Relaxed surfaces of MgInGaO4 (R3m)

Miller indices refer to the conventional cell with roughly a = 3.3 Å, c = 25.8 Å. A slab's termination, or an adsorbate's site, needn't be the most stable one. Unless it was free, the lattice is the bulk crystal's, which may come from another functional.

A (10-11) slab (4 Ga, 4 In, 4 Mg and 16 O atoms), relaxed in r2SCAN with the first 14 atoms held:
28
Lattice="3.337 0 0 -1.6685 8.4801 0 0 0 24.627" pbc="T T F"
O 0 4.598 10.041
Ga 0 2.687 10.26
O 0 0.748 10.481
In 1.668 5.785 10.875
O 1.668 2.724 11.225
Mg 1.668 0.421 11.488
O 0 6.922 11.715
O 1.668 4.926 12.912
Ga 1.668 3.015 13.131
O 1.668 1.076 13.353
In 0 6.114 13.746
O 0 3.052 14.096
Mg 0 0.749 14.359
O 1.668 7.25 14.586
O 1.668 4.206 7.015
O 1.668 0.605 7.535
Ga 1.668 2.413 7.516
In 0 5.22 7.994
O 0 2.569 8.393
Mg 0 0.061 8.497
O 1.668 6.508 8.645
O 0 5.292 15.836
Ga 0 3.356 16.108
O 0 1.298 16.195
In 1.668 6.582 16.63
O 1.668 3.209 16.955
Mg 1.668 1.073 17.081
O 0 7.589 17.439

A (11-20) slab (7 Ga, 7 In, 7 Mg and 28 O atoms), relaxed in r2SCAN:
49
Lattice="5.7798 0 0 1.9266 8.4252 0 0 0 24.3509" pbc="T T F"
O 3.753 0.723 7.053
O 3.964 4.381 7.118
Mg 5.616 0.142 7.243
O 5.899 2.335 7.19
O 1.67 6.566 7.211
Ga 4.053 2.522 7.326
In 5.771 5.396 7.336
Mg 2.884 0.127 8.762
O 0.959 0.456 8.835
Ga 1.002 2.434 8.82
In 2.858 5.526 8.761
O 4.765 6.543 8.817
O 2.911 2.441 8.888
O 6.774 4.382 8.898
Mg 5.786 0.073 10.515
O 3.855 0.515 10.477
O 5.803 2.38 10.503
Ga 3.881 2.487 10.522
O 3.874 4.425 10.49
In 5.775 5.502 10.534
O 1.918 6.509 10.507
Mg 2.906 0.099 12.175
O 0.979 0.519 12.175
O 2.914 2.406 12.175
Ga 0.976 2.468 12.175
O 6.746 4.39 12.175
In 2.892 5.476 12.175
O 4.814 6.536 12.175
Mg 5.786 0.073 13.836
O 5.803 2.38 13.847
Ga 3.881 2.487 13.829
In 5.775 5.502 13.817
O 1.918 6.509 13.843
O 3.855 0.515 13.874
O 3.874 4.425 13.861
O 0.959 0.456 15.516
Ga 1.002 2.434 15.531
O 2.911 2.441 15.463
O 6.774 4.382 15.453
O 4.765 6.543 15.534
Mg 2.884 0.127 15.589
In 2.858 5.526 15.59
Ga 4.053 2.522 17.025
In 5.771 5.396 17.015
Mg 5.616 0.142 17.108
O 1.67 6.566 17.14
O 5.899 2.335 17.161
O 3.964 4.381 17.233
O 3.753 0.723 17.298

A (10-14) slab (4 Ga, 4 In, 4 Mg and 16 O atoms), relaxed in r2SCAN with the first 11 atoms held:
28
Lattice="3.337 0 0 0 9.2645 0 0 0 24.8945" pbc="T T F"
Ga 1.668 1.858 10.598
O 1.668 6.336 10.669
O 1.668 0.083 11.41
O 0 2.193 11.504
O 0 4.809 12.426
Mg 0 0.085 12.468
In 1.668 6.197 12.851
Ga 0 3.06 13.226
O 0 7.538 13.297
O 0 1.285 14.038
O 1.668 3.395 14.132
O 0 2.171 6.958
In 1.668 3.471 7.661
Ga 0 0.713 8.042
O 0 4.752 7.955
O 0 8.305 8.702
O 1.668 1.189 8.87
Mg 1.668 8.109 9.736
O 1.668 3.627 9.907
In 0 5.001 10.102
Mg 1.668 1.192 15.104
O 1.668 6.118 15.09
In 0 7.561 15.397
Ga 1.668 4.405 15.73
O 1.668 8.671 15.93
O 0 4.391 16.612
O 1.668 2.122 16.859
Mg 0 2.629 17.365

A (11-23) slab (14 Ga, 14 In, 14 Mg and 56 O atoms), relaxed in r2SCAN with the first 36 atoms held:
98
Lattice="8.6427 0 0 1.2884 11.4876 0 0 0 25.7969" pbc="T T F"
Mg 8.09 2.97 11.031
Mg 8.734 8.714 11.031
O 8.732 4.837 11.117
O 9.376 10.58 11.117
O 1.707 2.717 11.482
Ga 1.992 4.623 11.496
O 2.351 8.46 11.482
Ga 2.636 10.367 11.496
O 3.867 4.413 11.869
O 4.511 10.157 11.869
In 4.71 2.38 12.08
In 5.354 8.124 12.08
O 5.503 0.352 12.281
O 6.148 6.096 12.281
Mg 7.445 0.134 12.668
Mg 8.09 5.878 12.668
O 8.088 2.001 12.753
O 8.732 7.745 12.753
Ga 1.348 1.788 13.132
O 1.707 5.625 13.118
Ga 1.992 7.531 13.132
O 2.351 11.368 13.118
O 3.223 1.577 13.506
O 3.867 7.321 13.506
In 4.71 5.288 13.717
In 5.354 11.032 13.717
O 5.503 3.26 13.918
O 6.148 9.004 13.918
Mg 7.445 3.042 14.305
Mg 8.09 8.786 14.305
O 8.088 4.909 14.39
O 8.732 10.653 14.39
O 1.062 2.789 14.755
Ga 1.348 4.696 14.769
O 1.707 8.533 14.755
Ga 1.992 10.439 14.769
O 5.325 1.413 6.873
In 6.864 10.979 7.372
O 7.532 9.052 7.455
Mg 0.559 2.902 7.825
O 0.976 4.766 7.78
O 1.542 10.67 7.765
Mg 9.478 8.808 7.859
O 2.866 8.384 8.188
O 2.428 2.546 8.275
Ga 3.244 10.184 8.338
Ga 2.691 4.437 8.403
O 5.114 10.14 8.435
O 4.496 4.342 8.535
In 5.157 2.305 8.745
In 6.187 8.083 8.84
O 6.846 6.154 9.069
O 6.197 0.282 9.227
Mg 8.763 5.815 9.318
Mg 8.15 0.099 9.396
O 8.71 1.98 9.421
O 9.342 7.698 9.473
Ga 2.655 7.482 9.811
Ga 2.024 1.696 9.886
O 2.367 5.592 9.902
O 2.998 11.304 9.899
O 4.551 7.328 10.174
O 3.87 1.466 10.28
In 5.4 5.246 10.328
O 6.126 3.184 10.542
In 5.998 10.967 10.492
O 6.795 8.988 10.686
O 3.218 4.467 15.145
O 3.873 10.147 15.177
In 4.761 8.139 15.302
In 4.168 2.469 15.456
O 4.871 0.337 15.634
O 5.525 6.182 15.603
Mg 6.833 0.264 15.989
O 7.454 2.099 16.047
Mg 7.475 6.004 16.017
O 8.03 7.953 16.116
O 1.058 5.799 16.247
O 1.772 11.484 16.339
Ga 1.314 7.62 16.373
Ga 0.774 1.967 16.455
O 2.64 1.658 16.72
O 3.319 7.341 16.687
In 4.525 11.214 16.933
In 3.924 5.219 17.022
O 5.119 3.537 17.088
Mg 7.033 3.413 17.496
Mg 7.337 9.08 17.522
O 5.374 9.214 17.493
O 8.204 10.78 17.795
O 0.418 3.055 17.899
O 7.659 5.28 17.866
Ga 1.348 10.533 17.907
Ga 0.83 4.864 17.995
O 1.365 8.631 17.97
In 3.499 8.567 18.304
O 2.493 5.361 18.556
O 3.104 10.589 18.578
